Relaxed point defects in BaTi6O13 (P-1)

Each is one defect in a periodic cell, named by the atoms that it adds and removes. Nearby atoms may have rearranged, and its site needn't be the most stable one. Unless it was free, the lattice is the bulk crystal's, which may come from another functional.

O in place of one Ba atom (Ba5O79Ti36, charge -1, atomic moments summing to 0.9 μB), loosely relaxed in r2SCAN:
120
Lattice="-4.8654 1.9494 9.3232 -6.4695 4.5915 -9.3516 -11.1086 -6.6417 0" pbc="T T T"
O -13.692 0.154 -8.161
O -14.524 -0.878 -8.082
Ti -8.543 2.563 -7.062
Ti -13.085 1.935 -6.707
O -12.057 0.521 -5.977
O -7.774 4.254 -5.98
O -14.737 1.433 -5.887
O -7.267 1.477 -5.886
O -5.094 3.439 -5.793
O -9.961 2.401 -5.72
O -14.025 -1.32 -5.648
O -16.834 -0.405 -5.574
O -9.385 -0.396 -5.644
Ti -17.517 -2.074 -4.769
Ti -10.597 0.764 -4.776
Ti -14.541 -2.871 -4.656
Ti -15.048 -0.003 -4.657
Ti -7.522 0.051 -4.655
Ti -10.852 3.745 -4.635
O -15.701 -1.681 -3.744
O -10.968 -0.747 -3.652
O -11.536 2.112 -3.676
O -18.434 -0.79 -3.628
O -8.855 1.13 -3.567
O -4.009 2.161 -3.647
O -16.34 1.11 -3.535
O -6.668 3.107 -3.509
O -9.407 4.008 -3.454
O -13.074 -2.603 -3.428
O -13.718 0.252 -3.357
O -6.174 0.307 -3.419
Ti -11.969 -3.922 -2.619
Ti -8.316 2.661 -2.641
Ti -12.932 1.882 -2.361
Ti -5.081 -0.975 -2.26
Ti -5.435 1.98 -2.333
Ti -20.162 -1.079 -2.165
Ti -12.714 -1.087 -2.176
O -19.49 0.503 -1.452
O -12.08 0.514 -1.389
O -4.553 0.584 -1.395
O -10.774 -4.786 -1.326
O -11.504 -2.273 -1.339
O -14.677 1.784 -1.299
O -7.129 1.812 -1.335
O -7.844 4.327 -1.327
O -15.982 -3.329 -1.19
O -8.533 -3.225 -1.227
Ba -16.725 -0.561 -1.248
Ba -9.342 -0.437 -1.242
O -12.398 3.239 -1.215
O -13.23 -4.178 -1.108
O -6.608 -1.231 -1.117
O -9.593 2.45 -1.137
O -17.14 2.487 -1.129
O -10.463 5.131 -1.122
O -14.072 -1.416 -1.017
Ti -7.014 -2.806 -0.318
Ti -14.458 -3.153 -0.182
Ti -10.882 3.49 -0.246
Ti -11.516 -3.758 0.205
Ti -15.531 2.794 0.209
Ti -7.953 2.987 0.153
O -16.014 1.22 1.043
O -8.399 1.287 0.998
O -9.227 3.986 1.046
O -12.044 -5.341 1.051
O -12.826 -2.629 1.077
O -5.472 -2.605 1.071
O -10.085 -3.32 1.188
Ba -13.202 0.381 1.189
Ba -5.71 0.447 1.17
O -14.024 3.149 1.181
O -6.443 3.125 1.192
O -11.737 4.63 1.232
O -14.599 -4.478 1.308
O -15.273 -1.965 1.311
O -7.829 -1.88 1.283
O -17.746 -0.835 1.291
O -10.984 2.137 1.262
O -10.407 -0.603 1.367
O -2.931 -0.619 1.372
Ti -17.446 0.699 2.242
Ti -2.289 0.944 2.207
Ti -9.781 0.995 2.158
Ti -16.952 -2.181 2.301
Ti -9.565 -1.987 2.31
Ti -10.469 3.937 2.512
Ti -14.038 -2.784 2.578
O -16.295 -0.383 3.347
O -13.012 -4.141 3.437
O -8.77 -0.323 3.358
O -9.405 2.539 3.392
O -15.719 -3.218 3.495
O -13.602 -1.211 3.491
O -6.118 -1.148 3.512
O -18.411 -2.266 3.629
O -10.954 -2.212 3.638
O -11.507 0.659 3.583
O -4.019 0.669 3.616
O -6.749 1.582 3.73
Ti -14.913 -0.117 4.621
Ti -7.455 -0.069 4.639
Ti -7.945 2.795 4.58
Ti -11.585 -3.839 4.679
Ti -11.904 -0.865 4.669
Ti -4.918 1.999 4.723
O -13.115 0.319 5.561
O -5.62 0.32 5.597
O -12.533 -2.48 5.679
O -8.353 1.247 5.719
O -17.338 -3.54 5.795
O -15.186 -1.565 5.813
O -7.722 -1.528 5.845
O -10.452 -0.596 5.878
O -14.697 -4.399 5.981
Ti -9.385 -1.926 6.75
Ti -13.911 -2.722 7.057
O -8.908 -0.253 7.995
Ba -6.56 1.501 8.18

O in place of one Ba atom (Ba5O79Ti36, charge -3, atomic moments summing to 0.8 μB), loosely relaxed in r2SCAN:
120
Lattice="-4.8654 1.9494 9.3232 -6.4695 4.5915 -9.3516 -11.1086 -6.6417 0" pbc="T T T"
O -16.308 -1.449 -8.284
O -13.565 0.229 -7.999
Ti -8.473 2.48 -6.94
Ti -13.107 1.843 -6.732
O -7.651 4.229 -6.036
O -12.007 0.505 -5.906
O -16.141 -3.095 -5.808
O -7.394 1.428 -5.843
O -14.733 1.453 -5.818
O -14.042 -1.32 -5.678
O -9.946 2.381 -5.695
O -9.371 -0.431 -5.6
O -16.808 -0.397 -5.549
Ti -14.503 -2.882 -4.685
Ti -17.466 -2.106 -4.68
Ti -15.033 -0.026 -4.672
Ti -7.512 0.056 -4.684
Ti -10.558 0.739 -4.693
Ti -10.902 3.712 -4.637
O -15.692 -1.704 -3.715
O -18.419 -0.814 -3.628
O -10.956 -0.777 -3.604
O -11.512 2.094 -3.647
O -4.012 2.151 -3.646
O -16.337 1.083 -3.496
O -8.856 1.089 -3.513
O -14.178 3.026 -3.496
O -6.657 3.056 -3.508
O -9.395 3.97 -3.47
O -13.048 -2.616 -3.424
O -6.173 0.258 -3.356
O -13.688 0.213 -3.349
Ti -11.969 -3.959 -2.611
Ti -8.325 2.647 -2.62
Ti -12.946 1.837 -2.344
Ti -5.408 1.912 -2.334
Ti -20.198 -1.135 -2.17
Ti -12.68 -1.113 -2.17
Ti -5.207 -1.037 -2.17
O -19.494 0.45 -1.433
O -12.06 0.481 -1.374
O -4.569 0.533 -1.352
O -7.832 4.294 -1.36
O -10.774 -4.809 -1.323
O -11.487 -2.302 -1.305
O -14.642 1.744 -1.3
O -7.115 1.8 -1.296
O -15.97 -3.371 -1.188
O -8.519 -3.303 -1.19
Ba -16.746 -0.562 -1.206
Ba -9.279 -0.513 -1.18
O -12.394 3.208 -1.223
O -13.23 -4.208 -1.108
O -17.102 2.432 -1.085
O -9.583 2.419 -1.131
O -10.466 5.076 -1.139
O -14.062 -1.445 -1.018
O -6.585 -1.38 -1.023
Ti -14.45 -3.168 -0.192
Ti -7.056 -3.084 -0.154
Ti -10.916 3.344 -0.178
Ti -11.461 -3.773 0.218
Ti -15.457 2.935 0.204
Ti -7.926 2.962 0.16
O -15.912 1.252 1.034
O -8.41 1.332 1.029
O -9.205 4.104 0.971
O -12.032 -5.371 1.066
O -12.828 -2.66 1.084
O -5.345 -2.527 1.114
O -11.069 2.006 1.118
O -11.783 4.712 1.111
O -10.084 -3.244 1.187
Ba -13.236 0.335 1.195
Ba -5.747 0.398 1.217
O -13.94 3.14 1.191
O -6.455 3.219 1.185
O -14.581 -4.502 1.319
O -15.285 -1.961 1.3
O -7.807 -1.858 1.317
O -17.836 -0.704 1.359
O -10.396 -0.587 1.406
O -2.941 -0.64 1.421
Ti -10.221 5.477 1.694
Ti -17.345 0.895 2.166
Ti -9.845 1.103 2.197
Ti -16.958 -2.058 2.318
Ti -2.362 0.865 2.254
Ti -9.548 -1.914 2.354
Ti -14.036 -2.82 2.575
O -16.249 -0.395 3.351
O -8.764 -0.325 3.376
O -9.354 2.411 3.449
O -13.012 -4.147 3.457
O -15.732 -3.231 3.48
O -13.596 -1.25 3.509
O -6.102 -1.198 3.538
O -18.395 -2.27 3.639
O -11.511 0.638 3.593
O -3.979 0.652 3.615
O -10.945 -2.221 3.666
O -6.708 1.555 3.744
Ti -14.913 -0.156 4.632
Ti -7.445 -0.083 4.648
Ti -8.021 2.746 4.562
Ti -11.568 -3.853 4.666
Ti -11.917 -0.882 4.716
Ti -4.939 2.003 4.712
O -13.112 0.271 5.594
O -5.596 0.302 5.616
O -12.523 -2.506 5.706
O -8.31 1.207 5.747
O -17.303 -3.566 5.813
O -15.182 -1.598 5.825
O -10.442 -0.626 5.912
O -14.684 -4.418 5.976
Ti -9.354 -1.967 6.765
Ti -13.908 -2.792 7.06
O -8.87 -0.309 8.031
Ba -6.585 1.451 8.169

O in place of one Ba atom (Ba5O79Ti36, charge +3, atomic moments summing to 2.5 μB), loosely relaxed in r2SCAN:
120
Lattice="-4.8654 1.9494 9.3232 -6.4695 4.5915 -9.3516 -11.1086 -6.6417 0" pbc="T T T"
O -14.129 0.079 -8.196
O -15.424 -0.194 -8.061
Ti -8.536 2.526 -7.072
Ti -13.056 1.955 -6.693
O -12.061 0.511 -5.975
O -7.785 4.24 -5.956
O -14.71 1.444 -5.869
O -7.252 1.479 -5.901
O -5.088 3.459 -5.808
O -14.027 -1.313 -5.709
O -9.972 2.38 -5.718
O -16.834 -0.406 -5.567
O -9.385 -0.406 -5.624
Ti -17.504 -2.098 -4.777
Ti -10.575 0.767 -4.761
Ti -14.512 -2.86 -4.68
Ti -15.095 -0.024 -4.697
Ti -7.51 0.067 -4.667
Ti -10.851 3.717 -4.644
O -15.676 -1.688 -3.763
O -11.54 2.117 -3.688
O -4.003 2.161 -3.676
O -18.44 -0.793 -3.606
O -10.977 -0.765 -3.619
O -8.852 1.125 -3.583
O -16.337 1.099 -3.538
O -6.665 3.107 -3.523
O -9.427 4.007 -3.458
O -13.047 -2.63 -3.443
O -13.712 0.258 -3.381
O -6.171 0.312 -3.424
Ti -8.309 2.666 -2.658
Ti -12 -3.973 -2.624
Ti -12.699 -0.965 -2.354
Ti -12.944 1.931 -2.368
Ti -5.415 1.97 -2.363
Ti -20 -1.03 -2.312
Ti -5.091 -0.978 -2.261
O -19.495 0.496 -1.437
O -12.072 0.554 -1.43
O -4.552 0.589 -1.413
O -7.857 4.329 -1.36
O -10.752 -4.795 -1.302
O -11.479 -2.257 -1.311
O -14.672 1.784 -1.3
O -7.121 1.835 -1.337
O -12.38 3.317 -1.276
O -15.923 -3.321 -1.217
O -8.548 -3.202 -1.206
Ba -16.722 -0.528 -1.18
Ba -9.307 -0.382 -1.215
O -9.593 2.43 -1.159
O -10.446 5.108 -1.155
O -6.608 -1.223 -1.114
O -17.164 2.476 -1.129
O -13.141 -4.198 -1.033
O -13.889 -1.478 -1.042
Ti -6.998 -2.79 -0.312
Ti -14.473 -3.116 -0.172
Ti -10.901 3.365 -0.217
Ti -7.959 2.981 0.127
Ti -15.519 2.807 0.187
Ti -11.618 -3.975 0.256
O -16.044 1.241 1.05
O -8.419 1.314 1.006
O -9.296 3.992 0.971
O -12.032 -5.447 1.126
O -12.695 -2.688 1.127
O -5.503 -2.657 1.075
O -6.444 3.174 1.141
O -9.778 -3.661 1.214
Ba -13.205 0.324 1.157
Ba -5.725 0.469 1.165
O -11.035 2.069 1.211
O -14.022 3.123 1.173
O -11.756 4.608 1.21
O -14.555 -4.472 1.311
O -15.221 -1.955 1.27
O -7.812 -1.859 1.309
O -17.801 -0.754 1.383
O -10.354 -0.675 1.366
O -2.959 -0.639 1.406
Ti -9.809 1.001 2.149
Ti -16.97 -2.165 2.28
Ti -2.399 0.888 2.306
Ti -17.26 0.686 2.382
Ti -9.424 -1.827 2.455
Ti -10.467 3.978 2.5
Ti -14.015 -2.809 2.592
O -9.414 2.547 3.338
O -16.221 -0.432 3.371
O -8.782 -0.332 3.374
O -13.022 -4.156 3.474
O -15.709 -3.215 3.472
O -13.586 -1.234 3.517
O -6.109 -1.124 3.511
O -18.4 -2.278 3.606
O -10.933 -2.239 3.612
O -11.495 0.656 3.565
O -4.009 0.672 3.608
O -6.739 1.593 3.73
Ti -7.965 2.799 4.548
Ti -11.862 -0.868 4.638
Ti -11.585 -3.816 4.688
Ti -14.808 -0.117 4.688
Ti -7.376 -0.033 4.718
Ti -4.92 2.016 4.705
O -13.096 0.309 5.561
O -5.628 0.32 5.601
O -12.516 -2.478 5.692
O -8.355 1.247 5.703
O -17.338 -3.555 5.793
O -7.73 -1.522 5.847
O -15.189 -1.542 5.887
O -10.441 -0.593 5.865
O -14.692 -4.408 5.976
Ti -9.405 -1.935 6.748
Ti -13.905 -2.682 7.071
O -8.931 -0.267 8.01
Ba -6.625 1.453 8.209

O in place of one Ti atom (Ba6O79Ti35, charge -2), loosely relaxed in r2SCAN:
120
Lattice="-4.8654 1.9494 9.3232 -6.4695 4.5915 -9.3516 -11.1086 -6.6417 0" pbc="T T T"
O -13.695 -0.045 -8.27
Ba -15.893 -1.627 -8.16
O -11.8 1.924 -8.173
Ti -8.519 2.609 -7.039
O -12.296 1.672 -6.79
O -11.787 0.49 -6.162
O -7.758 4.296 -6.002
O -14.091 -1.325 -5.783
O -7.273 1.474 -5.841
O -5.108 3.43 -5.833
O -9.906 2.448 -5.688
O -16.847 -0.444 -5.641
O -9.313 -0.395 -5.61
Ti -14.528 -2.856 -4.656
Ti -17.537 -2.087 -4.696
Ti -15.001 0.039 -4.744
Ti -10.432 0.843 -4.659
Ti -10.981 3.791 -4.735
Ti -7.5 -0.015 -4.618
O -15.725 -1.691 -3.777
O -10.978 -0.704 -3.685
O -11.525 2.119 -3.707
O -18.436 -0.783 -3.644
O -4.038 2.186 -3.625
O -13.057 -2.577 -3.45
O -16.343 1.069 -3.542
O -8.843 1.13 -3.53
O -6.693 3.086 -3.493
O -13.66 0.25 -3.412
O -9.428 4.017 -3.425
O -6.184 0.269 -3.334
Ti -11.939 -3.889 -2.602
Ti -8.352 2.725 -2.599
Ti -12.912 1.904 -2.392
Ti -5.446 1.93 -2.295
Ti -20.207 -1.097 -2.216
Ti -12.72 -1.035 -2.214
Ti -5.183 -1.037 -2.123
O -19.544 0.479 -1.403
O -12.062 0.528 -1.407
O -10.764 -4.765 -1.295
O -11.491 -2.248 -1.329
Ba -16.758 -0.552 -1.267
O -4.587 0.573 -1.324
O -14.603 1.738 -1.337
O -7.147 1.819 -1.293
O -7.877 4.333 -1.332
O -16.011 -3.311 -1.199
O -8.477 -3.308 -1.209
Ba -9.232 -0.528 -1.193
O -12.364 3.256 -1.226
O -13.242 -4.117 -1.104
O -14.075 -1.389 -1.052
O -17.05 2.463 -1.131
O -9.616 2.456 -1.097
O -6.521 -1.398 -0.986
O -10.448 5.209 -1.039
Ti -14.508 -3.109 -0.194
Ti -10.889 3.483 -0.193
Ti -7.091 -3.108 -0.035
Ti -15.358 2.799 0.093
Ti -11.569 -3.594 0.195
Ti -7.956 2.959 0.201
O -15.903 1.184 0.934
O -12.046 -5.301 1.026
O -8.406 1.295 1.031
O -12.864 -2.554 1.077
O -7.95 -1.815 1.089
O -9.229 4.023 1.075
O -10.113 -3.37 1.198
Ba -13.161 0.347 1.188
O -13.944 3.157 1.192
O -6.457 3.181 1.209
O -14.61 -4.435 1.306
O -15.317 -1.923 1.294
O -17.889 -0.744 1.311
Ba -5.783 0.328 1.262
O -10.989 2.175 1.301
O -11.697 4.691 1.276
O -10.422 -0.601 1.374
O -2.926 -0.594 1.38
Ti -17.378 0.885 2.045
Ti -9.805 0.902 2.188
Ti -2.301 0.988 2.196
Ti -17.031 -2.079 2.329
Ti -9.312 -2.034 2.292
Ti -14.12 -2.762 2.586
Ti -10.483 3.819 2.599
O -16.275 -0.349 3.315
O -8.766 -0.326 3.347
O -13.024 -4.098 3.412
O -9.413 2.507 3.444
O -15.757 -3.156 3.498
O -8.421 -3.165 3.491
O -13.603 -1.204 3.5
O -18.431 -2.243 3.634
O -10.975 -2.212 3.642
O -6.089 -0.903 3.631
O -11.477 0.655 3.6
O -3.994 0.751 3.633
O -6.74 1.653 3.764
Ti -11.54 -3.82 4.587
Ti -14.942 -0.086 4.566
Ti -7.4 -0.105 4.633
Ti -11.887 -0.911 4.662
Ti -4.951 2.033 4.732
Ti -7.973 2.747 4.686
O -13.081 0.316 5.581
O -12.515 -2.499 5.679
O -5.578 0.416 5.687
O -17.346 -3.488 5.824
O -15.172 -1.533 5.819
O -8.332 1.274 5.779
O -7.711 -1.528 5.866
O -10.425 -0.601 5.899
O -14.685 -4.35 5.979
Ti -9.417 -1.972 6.72
Ti -13.904 -2.723 7.007
O -8.847 -0.295 8.085
Ba -6.647 1.502 8.113

O in place of one Ti atom (Ba6O79Ti35, charge -4), loosely relaxed in r2SCAN:
120
Lattice="-4.8654 1.9494 9.3232 -6.4695 4.5915 -9.3516 -11.1086 -6.6417 0" pbc="T T T"
O -13.752 -0.04 -8.373
Ba -15.838 -1.619 -8.162
Ti -12.45 -0.866 -7.074
Ti -8.526 2.602 -7.044
O -12.669 0.889 -6.427
O -7.775 4.3 -5.998
O -7.267 1.481 -5.858
O -14.156 -1.336 -5.77
O -5.12 3.431 -5.826
O -9.924 2.38 -5.683
O -16.864 -0.459 -5.642
O -9.278 -0.382 -5.566
O -11.857 0.148 -5.51
Ti -11.006 3.748 -4.766
Ti -17.548 -2.079 -4.705
Ti -15.018 0.047 -4.72
Ti -14.54 -2.848 -4.634
Ti -7.493 -0.008 -4.645
Ti -10.396 0.871 -4.506
O -15.737 -1.684 -3.754
O -18.449 -0.775 -3.646
O -11.475 2.148 -3.625
O -4.014 2.177 -3.641
O -13.039 -2.57 -3.457
O -10.818 -0.757 -3.508
O -16.355 1.064 -3.54
O -8.763 1.127 -3.47
O -6.676 3.095 -3.5
O -13.657 0.242 -3.397
O -6.14 0.312 -3.398
O -9.409 4.017 -3.448
Ti -11.938 -3.909 -2.612
Ti -8.321 2.774 -2.588
Ti -12.964 1.907 -2.342
Ti -5.426 1.919 -2.306
Ti -20.22 -1.068 -2.25
Ti -12.691 -1.034 -2.202
Ti -5.205 -1.037 -2.205
O -19.545 0.481 -1.422
O -12.073 0.532 -1.378
O -4.559 0.569 -1.363
O -10.766 -4.778 -1.306
O -11.489 -2.267 -1.318
O -14.603 1.755 -1.337
O -7.108 1.836 -1.277
O -7.873 4.344 -1.344
O -15.993 -3.296 -1.224
O -8.446 -3.279 -1.246
Ba -9.204 -0.55 -1.182
Ba -16.796 -0.47 -1.182
O -17.043 2.423 -1.17
O -12.367 3.278 -1.217
O -13.244 -4.122 -1.12
O -14.065 -1.381 -1.057
O -6.569 -1.313 -1.133
O -9.608 2.466 -1.104
O -10.454 5.219 -1.061
Ti -14.513 -3.095 -0.204
Ti -10.87 3.496 -0.21
Ti -7.028 -3.122 0.046
Ti -11.581 -3.604 0.188
Ti -15.475 2.966 0.156
Ti -7.925 2.956 0.207
O -5.359 -2.488 0.863
O -12.049 -5.314 1.015
O -8.398 1.305 1.033
O -12.862 -2.558 1.07
O -7.964 -1.786 1.075
O -15.892 1.322 1.064
O -9.226 4.04 1.063
O -10.116 -3.372 1.171
Ba -5.791 0.225 1.214
Ba -13.233 0.415 1.184
O -13.931 3.211 1.166
O -6.455 3.257 1.186
O -14.615 -4.431 1.288
O -15.308 -1.897 1.27
O -10.991 2.186 1.285
O -11.689 4.707 1.275
O -17.889 -0.634 1.366
O -10.441 -0.588 1.356
O -2.933 -0.593 1.369
Ti -9.818 0.906 2.172
Ti -2.315 0.992 2.177
Ti -9.333 -2.026 2.268
Ti -17.056 -1.944 2.303
Ti -14.13 -2.748 2.579
Ti -10.475 3.841 2.575
O -16.229 -0.389 3.341
O -8.761 -0.322 3.318
O -13.034 -4.1 3.398
O -9.4 2.519 3.412
O -15.743 -3.166 3.483
O -8.558 -3.144 3.514
O -13.597 -1.196 3.49
O -18.431 -2.224 3.628
O -11.011 -2.222 3.599
O -6.074 -1.025 3.585
O -11.465 0.662 3.573
O -3.996 0.716 3.599
O -6.717 1.63 3.712
Ti -11.548 -3.816 4.588
Ti -11.869 -0.919 4.639
Ti -14.893 -0.066 4.603
Ti -7.377 -0.136 4.594
Ti -7.941 2.748 4.627
Ti -4.925 2.025 4.672
O -13.036 0.303 5.575
O -5.595 0.382 5.634
O -12.514 -2.502 5.658
O -8.304 1.261 5.702
O -17.334 -3.502 5.796
O -15.158 -1.553 5.825
O -7.678 -1.557 5.816
O -10.407 -0.617 5.836
O -14.696 -4.376 5.949
Ti -9.396 -1.959 6.741
Ti -13.888 -2.659 7.032
O -8.824 -0.292 7.929
Ba -6.656 1.487 8.083

O in place of one Ti atom (Ba6O79Ti35, charge -6), loosely relaxed in r2SCAN:
120
Lattice="-4.8654 1.9494 9.3232 -6.4695 4.5915 -9.3516 -11.1086 -6.6417 0" pbc="T T T"
O -13.578 0.229 -8.05
Ba -15.787 -1.516 -7.998
Ti -12.508 -1.029 -7.088
Ti -8.559 2.722 -7.024
Ti -13.166 1.875 -6.751
O -13.825 -1.626 -6.003
O -17.609 -0.508 -6.011
O -12.016 0.54 -5.936
O -7.287 1.409 -5.905
O -7.802 4.132 -5.904
O -5.104 3.326 -5.797
O -9.957 2.4 -5.707
O -9.371 -0.39 -5.63
O -15.73 -1.114 -4.735
Ti -10.581 0.766 -4.723
Ti -10.908 3.745 -4.659
Ti -14.673 -2.656 -4.602
Ti -17.365 -2.047 -4.62
Ti -7.522 0.026 -4.64
O -3.924 2.037 -3.674
O -6.911 2.926 -3.672
O -10.959 -0.762 -3.635
O -11.485 2.124 -3.647
O -18.355 -0.769 -3.534
O -8.905 1.055 -3.523
O -16.505 1.254 -3.476
O -13.104 -2.572 -3.416
O -6.177 0.339 -3.438
O -9.465 4.032 -3.412
O -13.547 0.278 -3.238
O -16.087 -2.599 -3.12
Ti -11.992 -3.903 -2.634
Ti -8.398 2.627 -2.639
Ti -5.431 2.222 -2.476
Ti -12.934 1.809 -2.368
Ti -20.129 -1.075 -2.181
Ti -12.722 -0.996 -2.214
Ti -5.104 -0.899 -2.241
O -19.541 0.52 -1.362
O -4.54 0.618 -1.443
O -7.148 1.863 -1.369
O -10.753 -4.773 -1.343
O -11.426 -2.271 -1.316
Ba -16.619 -0.481 -1.323
O -12.006 0.523 -1.291
O -14.619 1.817 -1.324
O -7.829 4.343 -1.33
O -8.482 -3.264 -1.218
Ba -9.26 -0.493 -1.214
O -12.349 3.291 -1.211
O -13.197 -4.123 -1.104
O -6.562 -1.296 -1.104
O -17.068 2.499 -1.108
O -9.621 2.458 -1.094
O -14.06 -1.417 -1.024
O -10.413 5.234 -1.05
O -16.001 -3.532 -0.887
Ti -6.956 -2.928 -0.234
Ti -10.896 3.527 -0.231
Ti -14.464 -3.131 -0.115
Ti -11.527 -3.544 0.142
Ti -15.45 2.897 0.218
Ti -7.939 3 0.155
O -11.937 -5.315 0.924
O -15.81 1.293 1.02
O -8.359 1.278 0.973
O -12.767 -2.557 1.126
O -5.356 -2.477 1.058
O -13.933 3.268 1.143
O -9.196 4.035 1.065
O -10.036 -3.368 1.171
O -7.818 -1.811 1.223
O -17.732 -0.676 1.166
Ba -13.185 0.417 1.219
Ba -5.527 0.508 1.176
O -6.483 3.208 1.223
O -15.284 -1.925 1.287
O -10.384 -0.593 1.326
O -10.966 2.175 1.279
O -11.661 4.717 1.267
O -14.443 -4.405 1.403
O -2.805 -0.455 1.418
Ti -9.731 0.933 2.131
Ti -17.024 -1.986 2.257
Ti -9.473 -2.025 2.344
Ti -12.98 -5.558 2.408
Ti -10.526 3.797 2.548
Ti -14.12 -2.796 2.619
O -16.176 -0.385 3.302
O -8.773 -0.288 3.334
O -8.287 -2.971 3.42
O -9.36 2.49 3.359
O -15.796 -3.169 3.481
O -13.587 -1.185 3.488
O -6.087 -1.163 3.506
O -13.211 -4.032 3.632
O -18.396 -2.232 3.597
O -10.97 -2.217 3.596
O -11.508 0.653 3.572
O -4.003 0.679 3.648
O -6.668 1.574 3.701
Ti -7.882 2.87 4.504
Ti -14.893 -0.119 4.584
Ti -7.417 -0.034 4.639
Ti -11.453 -3.838 4.698
Ti -11.88 -0.885 4.666
Ti -4.884 2.008 4.679
O -12.569 -2.48 5.649
O -13.088 0.309 5.573
O -5.615 0.343 5.618
O -8.313 1.243 5.67
O -17.3 -3.526 5.793
O -15.188 -1.557 5.81
O -7.669 -1.508 5.818
O -10.439 -0.574 5.843
O -14.669 -4.396 5.99
Ti -9.332 -1.886 6.709
Ti -13.916 -2.699 7.01
O -8.859 -0.209 7.951
Ba -6.629 1.532 8.136

O in place of one Ti atom (Ba6O79Ti35, charge -1, atomic moments summing to 0.9 μB), loosely relaxed in r2SCAN:
120
Lattice="-4.8654 1.9494 9.3232 -6.4695 4.5915 -9.3516 -11.1086 -6.6417 0" pbc="T T T"
O -13.684 -0.03 -8.258
Ba -15.912 -1.631 -8.167
O -11.798 1.958 -8.039
Ti -8.508 2.622 -7.045
O -12.414 1.649 -6.821
O -11.859 0.6 -6.165
O -7.757 4.294 -6.005
O -14.083 -1.319 -5.786
O -7.269 1.472 -5.837
O -5.103 3.431 -5.835
O -9.906 2.439 -5.691
O -16.846 -0.439 -5.641
O -9.335 -0.373 -5.62
Ti -14.528 -2.859 -4.659
Ti -17.529 -2.085 -4.709
Ti -14.999 0.042 -4.737
Ti -10.948 3.793 -4.729
Ti -7.477 -0.016 -4.621
Ti -10.358 0.859 -4.604
O -15.721 -1.691 -3.78
O -10.975 -0.695 -3.684
O -11.506 2.123 -3.692
O -18.43 -0.78 -3.65
O -4.033 2.179 -3.632
O -13.06 -2.571 -3.453
O -16.346 1.082 -3.535
O -8.826 1.131 -3.505
O -6.677 3.085 -3.5
O -13.659 0.26 -3.407
O -9.42 4.021 -3.432
O -6.179 0.262 -3.331
Ti -11.957 -3.892 -2.605
Ti -8.316 2.764 -2.582
Ti -12.89 1.902 -2.4
Ti -5.438 1.929 -2.293
Ti -20.217 -1.086 -2.219
Ti -12.724 -1.033 -2.207
Ti -5.186 -1.04 -2.104
O -19.55 0.487 -1.411
O -12.052 0.528 -1.407
O -10.772 -4.767 -1.31
O -11.491 -2.244 -1.335
Ba -16.756 -0.56 -1.277
O -4.578 0.57 -1.326
O -14.601 1.73 -1.321
O -7.138 1.824 -1.296
O -7.871 4.337 -1.341
O -16.009 -3.311 -1.202
O -8.502 -3.296 -1.231
Ba -9.228 -0.512 -1.173
O -12.366 3.256 -1.224
O -13.246 -4.115 -1.11
O -17.041 2.481 -1.09
O -9.608 2.462 -1.095
O -14.08 -1.386 -1.048
O -6.518 -1.401 -0.965
O -10.45 5.205 -1.045
Ti -14.509 -3.105 -0.196
Ti -10.889 3.48 -0.194
Ti -7.136 -3.116 -0.076
Ti -15.336 2.759 0.078
Ti -11.569 -3.594 0.185
Ti -7.966 2.954 0.209
O -12.046 -5.3 1.016
O -15.906 1.197 0.973
O -8.4 1.298 1.035
O -12.86 -2.556 1.075
O -7.943 -1.843 1.1
O -9.225 4.025 1.078
O -10.11 -3.387 1.194
Ba -13.156 0.346 1.184
O -13.954 3.167 1.189
O -6.453 3.184 1.207
O -14.611 -4.436 1.304
O -15.317 -1.921 1.295
O -17.901 -0.748 1.295
Ba -5.793 0.37 1.256
O -10.984 2.169 1.303
O -11.695 4.685 1.278
O -10.419 -0.61 1.376
O -2.935 -0.596 1.383
Ti -17.402 0.834 2.049
Ti -9.804 0.893 2.182
Ti -2.298 0.993 2.185
Ti -17.02 -2.101 2.332
Ti -9.324 -2.045 2.288
Ti -14.111 -2.757 2.578
Ti -10.477 3.815 2.6
O -16.286 -0.334 3.313
O -8.751 -0.337 3.347
O -13.024 -4.099 3.408
O -9.411 2.497 3.442
O -15.759 -3.156 3.492
O -8.402 -3.172 3.491
O -13.607 -1.198 3.496
O -18.426 -2.249 3.631
O -10.969 -2.208 3.642
O -6.055 -0.967 3.617
O -11.475 0.652 3.6
O -3.999 0.75 3.624
O -6.739 1.632 3.757
Ti -11.545 -3.823 4.589
Ti -14.95 -0.08 4.568
Ti -7.393 -0.117 4.621
Ti -11.898 -0.919 4.66
Ti -4.96 2.03 4.721
Ti -7.975 2.741 4.686
O -13.091 0.324 5.57
O -12.525 -2.498 5.673
O -5.578 0.405 5.668
O -17.352 -3.498 5.816
O -15.185 -1.532 5.808
O -8.323 1.25 5.761
O -7.711 -1.531 5.871
O -10.438 -0.604 5.912
O -14.688 -4.353 5.969
Ti -9.414 -1.956 6.715
Ti -13.928 -2.733 6.986
O -8.847 -0.297 8.099
Ba -6.642 1.499 8.126
